Relaxed crystal structures

Ba2Co2O5 (Pmn21), relaxed in r2SCAN+U:
{"group": "Pmn2_1", "cell": {"a": 8.215, "b": 6.022, "c": 5.768}, "sites": [["Ba", "2a", 0, 0.745, 0.5194], ["Ba", "2a", 0, 0.308, 0.024], ["Co", "4b", 0.2262, 0.8081, 1.0131], ["O", "4b", 0.2713, 0.9528, 0.2838], ["O", "4b", 0.3045, 0.5735, 0.8713], ["O", "2a", 0, 0.7548, 0.0323]]}

BaCo2O4 (I-4), relaxed in r2SCAN+U:
{"group": "I-4", "cell": {"a": 5.698, "c": 6.824}, "sites": [["Ba", "2b", 0, 0, 0.5], ["Co", "2a", 0, 0, 0], ["Co", "2c", 0, 0.5, 0.25], ["O", "8g", 0.1389, 0.2368, 0.1457]]}

BaGa2O4 (Ima2), relaxed in r2SCAN+U:
{"group": "Ima2", "cell": {"a": 8.53, "b": 9.202, "c": 5.491}, "sites": [["Ba", "4b", 0.25, 0.0031, 0.02], ["Ga", "8c", 0.0388, 0.17, 0.5169], ["O", "4a", 0, 0, 0.6826], ["O", "8c", 0.9627, 0.1777, 0.202], ["O", "4b", 0.25, 0.182, 0.458]]}

BaGa2O4 (Ama2), relaxed in r2SCAN+U:
{"group": "Ama2", "cell": {"a": 8.887, "b": 9.323, "c": 5.333}, "sites": [["Ba", "4b", 0.25, 0.9965, 0], ["Ga", "8c", 0.053, 0.1724, 0.5229], ["O", "4a", 0, 0, 0.6642], ["O", "8c", 0.0398, 0.1752, 0.1794], ["O", "4b", 0.25, 0.1993, 0.6187]]}

BaCo2O4 (Imm2), relaxed in r2SCAN+U:
{"group": "Imm2", "cell": {"a": 8.658, "b": 9.415, "c": 5.257}, "sites": [["Ba", "2a", 0, 0, 0], ["Ba", "2b", 0, 0.5, 0.5505], ["Co", "8e", 0.209, 0.1666, 0.5152], ["O", "4c", 0.2997, 0, 0.6233], ["O", "8e", 0.2348, 0.1653, 0.163], ["O", "4d", 0, 0.1726, 0.5804]]}

BaCo2O4 (Ima2), relaxed in PBE+U:
{"group": "Ima2", "cell": {"a": 8.546, "b": 9.243, "c": 5.543}, "sites": [["Ba", "4b", 0.25, 0.0068, 0.02], ["Co", "8c", 0.0357, 0.1654, 0.512], ["O", "4a", 0, 0, 0.6958], ["O", "8c", 0.9617, 0.1799, 0.1979], ["O", "4b", 0.25, 0.1638, 0.455]]}
